Relaxed structures from a DFT study of NiI adsorbed on Ni-terminated δ-Ni2Si(100) (axes b < a < c)

They can include metastable forms and reference structures, such as a clean host or a free molecule. Learned potentials proposed many of the starting structures, and made any amorphous part.

A slab (INi49Si24), relaxed in rev-vdW-DF2 with the first 32 atoms held:
74
Lattice="10.2355 0 0 -0.551 10.2207 0 0 0 22.5" pbc="T T F"
Ni 0.311 1.679 6
Ni 7.85 4.234 6
Ni 5.154 6.789 6
Ni 2.457 9.344 6
Ni 4.737 0.949 6.646
Ni 2.041 3.504 6.646
Ni 9.58 6.059 6.646
Ni 6.883 8.614 6.646
Si 9.008 0.055 6.872
Si 6.311 2.61 6.872
Si 3.615 5.165 6.872
Si 0.918 7.72 6.872
Si 2.542 1.332 7.232
Si -0.155 3.887 7.232
Si 7.384 6.443 7.232
Si 4.687 8.998 7.232
Ni 8.507 2.226 7.459
Ni 5.81 4.782 7.459
Ni 3.114 7.337 7.459
Ni 0.417 9.892 7.459
Ni 6.777 0.401 8.104
Ni 4.081 2.956 8.104
Ni 1.384 5.511 8.104
Ni 8.923 8.067 8.104
Ni 0.762 2.154 8.508
Ni 8.3 4.709 8.508
Ni 5.604 7.264 8.508
Ni 2.907 9.819 8.508
Ni 9.268 0.329 9.154
Ni 6.571 2.884 9.154
Ni 3.874 5.439 9.154
Ni 1.178 7.994 9.154
Si 7.134 8.88 9.234
Si 4.989 1.235 9.353
Si 2.305 3.783 9.371
Si 9.852 6.326 9.352
Si 8.733 2.471 9.782
Si 6.03 5.008 9.796
Si 3.328 7.569 9.796
Si 0.649 10.131 9.782
Ni 2.776 1.582 9.94
Ni 0.082 4.135 9.94
Ni 7.628 6.679 9.896
Ni 4.91 9.254 9.896
Ni 7.156 0.877 10.568
Ni 4.508 3.397 10.563
Ni 1.801 5.961 10.562
Ni 9.378 8.47 10.568
Ni 7.88 4.28 11.049
Ni 5.16 6.796 11.002
Ni 2.501 9.377 11.048
Ni 0.354 1.723 11.051
Ni 6.875 8.606 11.401
Ni 4.742 0.935 11.603
Ni 2.028 3.49 11.603
Ni 9.565 6.062 11.603
Si 8.986 0.031 11.972
Ni 8.477 2.219 12.228
Si 7.398 6.372 12.193
Si 4.617 9.007 12.193
Ni 0.412 9.862 12.227
Si 2.541 1.317 12.269
Si 6.242 2.519 12.336
Si -0.169 3.885 12.269
Ni 5.767 4.758 12.283
Ni 3.092 7.293 12.283
Si 0.831 7.645 12.337
Si 3.541 5.088 12.389
Ni 4.044 2.911 12.941
Ni 1.341 5.472 12.941
Ni 6.83 0.247 12.962
Ni 8.766 8.111 12.962
Ni 5.755 7.423 13.335
I 7.123 8.869 14.91

A slab (INi49Si24), relaxed in rev-vdW-DF2 with the first 32 atoms held:
74
Lattice="10.2355 0 0 -0.551 10.2207 0 0 0 22.5" pbc="T T F"
Ni 0.311 1.679 6
Ni 7.85 4.234 6
Ni 5.154 6.789 6
Ni 2.457 9.344 6
Ni 4.737 0.949 6.646
Ni 2.041 3.504 6.646
Ni 9.58 6.059 6.646
Ni 6.883 8.614 6.646
Si 9.008 0.055 6.872
Si 6.311 2.61 6.872
Si 3.615 5.165 6.872
Si 0.918 7.72 6.872
Si 2.542 1.332 7.232
Si -0.155 3.887 7.232
Si 7.384 6.443 7.232
Si 4.687 8.998 7.232
Ni 8.507 2.226 7.459
Ni 5.81 4.782 7.459
Ni 3.114 7.337 7.459
Ni 0.417 9.892 7.459
Ni 6.777 0.401 8.104
Ni 4.081 2.956 8.104
Ni 1.384 5.511 8.104
Ni 8.923 8.067 8.104
Ni 0.762 2.154 8.508
Ni 8.3 4.709 8.508
Ni 5.604 7.264 8.508
Ni 2.907 9.819 8.508
Ni 9.268 0.329 9.154
Ni 6.571 2.884 9.154
Ni 3.874 5.439 9.154
Ni 1.178 7.994 9.154
Si 7.139 8.885 9.328
Si 4.989 1.227 9.357
Si 2.296 3.778 9.399
Si 9.842 6.325 9.376
Si 8.732 2.488 9.764
Si 6.046 5.028 9.789
Si 3.349 7.583 9.784
Si 0.671 10.126 9.761
Ni 7.63 6.697 9.939
Ni 4.923 9.253 9.931
Ni 2.785 1.585 9.96
Ni 0.075 4.138 9.995
Ni 7.168 0.884 10.531
Ni 4.501 3.412 10.547
Ni 1.817 5.944 10.542
Ni 9.39 8.525 10.569
Ni 0.338 1.657 10.92
Ni 7.907 4.298 11.047
Ni 5.204 6.838 11.041
Ni 2.482 9.408 11.046
Ni 4.739 0.935 11.607
Ni 1.99 3.46 11.646
Ni 9.546 6.06 11.636
Ni 6.872 8.585 11.562
Si 8.959 0.018 12.011
Ni 8.508 2.214 12.185
Ni 5.807 4.779 12.212
Ni 3.108 7.328 12.201
Si 0.867 7.654 12.169
Si 2.587 1.323 12.316
Si 6.274 2.556 12.29
Si 3.561 5.106 12.255
Si 7.391 6.473 12.302
Si 4.693 8.993 12.272
Si -0.181 3.91 12.386
Ni 0.436 9.874 12.368
Ni 6.8 0.359 12.881
Ni 4.087 2.956 12.923
Ni 1.376 5.516 12.915
Ni 8.908 8.128 12.996
Ni 0.593 1.945 13.326
I -0.326 9.971 14.851
